Relaxed crystal structures

La2ZrO5 (Pnma), relaxed in r2SCAN+rVV10:
{"group": "Pnma", "cell": {"a": 7.731, "b": 3.901, "c": 16.476}, "sites": [["La", "4c", 0.1156, 0.25, 0.0834], ["La", "4c", 0.1311, 0.25, 0.7432], ["Zr", "4c", 0.1238, 0.25, 0.4291], ["O", "4c", 0.2896, 0.25, 0.3323], ["O", "4c", 0.3519, 0.25, 0.4988], ["O", "4c", 0.3915, 0.25, 0.6736], ["O", "4c", 0.4056, 0.25, 0.9674], ["O", "4c", 0.4133, 0.25, 0.152]]}

Ce5Zr3O16 (C222), relaxed in r2SCAN+rVV10:
{"group": "C222", "cell": {"a": 10.599, "b": 10.701, "c": 5.349}, "sites": [["Ce", "2a", 0, 0, 0], ["Ce", "4f", 0.2572, 0, 0.5], ["Ce", "4k", 0.25, 0.25, 0.9916], ["Zr", "2b", 0, 0.5, 0], ["Zr", "4h", 0, 0.2449, 0.5], ["O", "8l", 0.1128, 0.3612, 0.711], ["O", "8l", 0.118, 0.1415, 0.2712], ["O", "8l", 0.1278, 0.3933, 0.2046], ["O", "8l", 0.13, 0.1152, 0.7605]]}

La2ZrO5 (Pnma), relaxed in r2SCAN+rVV10:
{"group": "Pnma", "cell": {"a": 11.157, "b": 3.942, "c": 11.894}, "sites": [["La", "4c", 0.1318, 0.25, 0.0637], ["La", "4c", 0.3869, 0.75, 0.2235], ["Zr", "4c", 0.1755, 0.25, 0.3848], ["O", "4c", 0.0032, 0.75, 0.1023], ["O", "4c", 0.2692, 0.75, 0.0486], ["O", "4c", 0.2365, 0.75, 0.388], ["O", "4c", 0.2598, 0.25, 0.234], ["O", "4c", 0.007, 0.25, 0.3417]]}
